Relaxed structures from a DFT study of Pd on Cu's site in Cu (Fm-3m)

They can include metastable forms and reference structures, such as a clean host or a free molecule. Learned potentials proposed many of the starting structures, and made any amorphous part.

A periodic cell (Cu215Pd), relaxed in r2SCAN:
216
Lattice="0 10.7276 10.7276 10.7276 0 10.7276 10.7276 10.7276 0" pbc="T T T"
Pd 0 0 0
Cu 1.819 1.819 0
Cu 3.584 3.584 0
Cu 5.364 5.364 0
Cu 7.144 7.144 0
Cu 8.909 8.909 0
Cu 1.819 0 1.819
Cu 0 1.819 1.819
Cu 3.584 1.793 1.793
Cu 1.793 3.584 1.793
Cu 5.366 3.577 1.789
Cu 3.577 5.366 1.789
Cu 7.151 5.361 1.789
Cu 8.935 7.143 1.793
Cu 5.361 7.151 1.789
Cu 7.143 8.935 1.793
Cu 10.728 8.909 1.819
Cu 8.909 10.728 1.819
Cu 3.584 0 3.584
Cu 1.793 1.793 3.584
Cu 5.366 1.789 3.577
Cu 0 3.584 3.584
Cu 3.578 3.578 3.578
Cu 7.152 3.576 3.576
Cu 1.789 5.366 3.577
Cu 5.364 5.364 3.577
Cu 8.938 5.361 3.577
Cu 7.149 7.149 3.578
Cu 10.728 7.144 3.584
Cu 3.576 7.152 3.576
Cu 5.361 8.938 3.577
Cu 8.935 8.935 3.584
Cu 12.52 8.935 3.584
Cu 7.144 10.728 3.584
Cu 10.728 10.728 3.576
Cu 8.935 12.52 3.584
Cu 5.364 0 5.364
Cu 3.577 1.789 5.366
Cu 7.151 1.789 5.361
Cu 1.789 3.577 5.366
Cu 5.364 3.577 5.364
Cu 8.938 3.577 5.361
Cu 0 5.364 5.364
Cu 3.577 5.364 5.364
Cu 7.151 5.364 5.364
Cu 10.728 5.364 5.364
Cu 1.789 7.151 5.361
Cu 5.364 7.151 5.364
Cu 8.938 7.151 5.366
Cu 12.517 7.151 5.366
Cu 3.577 8.938 5.361
Cu 7.151 8.938 5.366
Cu 10.728 8.939 5.364
Cu 14.305 8.938 5.366
Cu 5.364 10.728 5.364
Cu 8.939 10.728 5.364
Cu 12.516 10.728 5.364
Cu 7.151 12.517 5.366
Cu 10.728 12.516 5.364
Cu 8.938 14.305 5.366
Cu 7.144 0 7.144
Cu 8.935 1.793 7.143
Cu 7.149 3.578 7.149
Cu 10.728 3.584 7.144
Cu 0 7.144 7.144
Cu 3.578 7.149 7.149
Cu 1.793 8.935 7.143
Cu 3.584 10.728 7.144
Cu 5.361 1.789 7.151
Cu 3.576 3.576 7.152
Cu 1.789 5.361 7.151
Cu 5.364 5.364 7.151
Cu 8.938 5.366 7.151
Cu 12.517 5.366 7.151
Cu 7.152 7.152 7.152
Cu 10.728 7.152 7.152
Cu 14.303 7.152 7.152
Cu 5.366 8.938 7.151
Cu 8.94 8.94 7.152
Cu 12.515 8.94 7.152
Cu 16.089 8.938 7.151
Cu 7.152 10.728 7.152
Cu 10.728 10.728 7.152
Cu 14.303 10.728 7.152
Cu 5.366 12.517 7.151
Cu 8.94 12.515 7.152
Cu 12.515 12.515 7.152
Cu 7.152 14.303 7.152
Cu 10.728 14.303 7.152
Cu 8.938 16.089 7.151
Cu 8.909 0 8.909
Cu 7.143 1.793 8.935
Cu 10.728 1.819 8.909
Cu 5.361 3.577 8.938
Cu 8.935 3.584 8.935
Cu 12.52 3.584 8.935
Cu 3.577 5.361 8.938
Cu 7.151 5.366 8.938
Cu 10.728 5.364 8.939
Cu 14.305 5.366 8.938
Cu 1.793 7.143 8.935
Cu 5.366 7.151 8.938
Cu 8.94 7.152 8.94
Cu 12.515 7.152 8.94
Cu 16.089 7.151 8.938
Cu 0 8.909 8.909
Cu 3.584 8.935 8.935
Cu 7.152 8.94 8.94
Cu 10.728 8.94 8.94
Cu 14.303 8.94 8.94
Cu 17.871 8.935 8.935
Cu 1.819 10.728 8.909
Cu 5.364 10.728 8.939
Cu 8.94 10.728 8.94
Cu 12.515 10.728 8.94
Cu 16.091 10.728 8.939
Cu 3.584 12.52 8.935
Cu 7.152 12.515 8.94
Cu 10.728 12.515 8.94
Cu 14.303 12.515 8.94
Cu 5.366 14.305 8.938
Cu 8.94 14.303 8.94
Cu 12.515 14.303 8.94
Cu 7.151 16.089 8.938
Cu 10.728 16.091 8.939
Cu 8.935 17.871 8.935
Cu 8.909 1.819 10.728
Cu 7.144 3.584 10.728
Cu 10.728 3.576 10.728
Cu 5.364 5.364 10.728
Cu 8.939 5.364 10.728
Cu 12.516 5.364 10.728
Cu 3.584 7.144 10.728
Cu 7.152 7.152 10.728
Cu 10.728 7.152 10.728
Cu 14.303 7.152 10.728
Cu 1.819 8.909 10.728
Cu 5.364 8.939 10.728
Cu 8.94 8.94 10.728
Cu 12.515 8.94 10.728
Cu 16.091 8.939 10.728
Cu 3.576 10.728 10.728
Cu 7.152 10.728 10.728
Cu 10.728 10.728 10.728
Cu 14.303 10.728 10.728
Cu 17.88 10.728 10.728
Cu 5.364 12.516 10.728
Cu 8.94 12.515 10.728
Cu 12.515 12.515 10.728
Cu 16.091 12.516 10.728
Cu 7.152 14.303 10.728
Cu 10.728 14.303 10.728
Cu 14.303 14.303 10.728
Cu 8.939 16.091 10.728
Cu 12.516 16.091 10.728
Cu 10.728 17.88 10.728
Cu 8.935 3.584 12.52
Cu 7.151 5.366 12.517
Cu 10.728 5.364 12.516
Cu 5.366 7.151 12.517
Cu 8.94 7.152 12.515
Cu 12.515 7.152 12.515
Cu 3.584 8.935 12.52
Cu 7.152 8.94 12.515
Cu 10.728 8.94 12.515
Cu 14.303 8.94 12.515
Cu 5.364 10.728 12.516
Cu 8.94 10.728 12.515
Cu 12.515 10.728 12.515
Cu 16.091 10.728 12.516
Cu 7.152 12.515 12.515
Cu 10.728 12.515 12.515
Cu 14.303 12.515 12.515
Cu 17.871 12.52 12.52
Cu 8.94 14.303 12.515
Cu 12.515 14.303 12.515
Cu 16.089 14.305 12.517
Cu 10.728 16.091 12.516
Cu 14.305 16.089 12.517
Cu 12.52 17.871 12.52
Cu 8.938 5.366 14.305
Cu 7.152 7.152 14.303
Cu 10.728 7.152 14.303
Cu 5.366 8.938 14.305
Cu 8.94 8.94 14.303
Cu 12.515 8.94 14.303
Cu 7.152 10.728 14.303
Cu 10.728 10.728 14.303
Cu 14.303 10.728 14.303
Cu 8.94 12.515 14.303
Cu 12.515 12.515 14.303
Cu 16.089 12.517 14.305
Cu 10.728 14.303 14.303
Cu 14.303 14.303 14.303
Cu 17.877 14.306 14.306
Cu 12.517 16.089 14.305
Cu 16.091 16.091 14.304
Cu 14.306 17.877 14.306
Cu 8.938 7.151 16.089
Cu 7.151 8.938 16.089
Cu 10.728 8.939 16.091
Cu 8.939 10.728 16.091
Cu 12.516 10.728 16.091
Cu 10.728 12.516 16.091
Cu 14.305 12.517 16.089
Cu 12.517 14.305 16.089
Cu 16.091 14.304 16.091
Cu 14.304 16.091 16.091
Cu 17.879 16.091 16.091
Cu 16.091 17.879 16.091
Cu 8.935 8.935 17.871
Cu 10.728 10.728 17.88
Cu 12.52 12.52 17.871
Cu 14.306 14.306 17.877
Cu 16.091 16.091 17.879
Cu 17.877 17.877 17.877
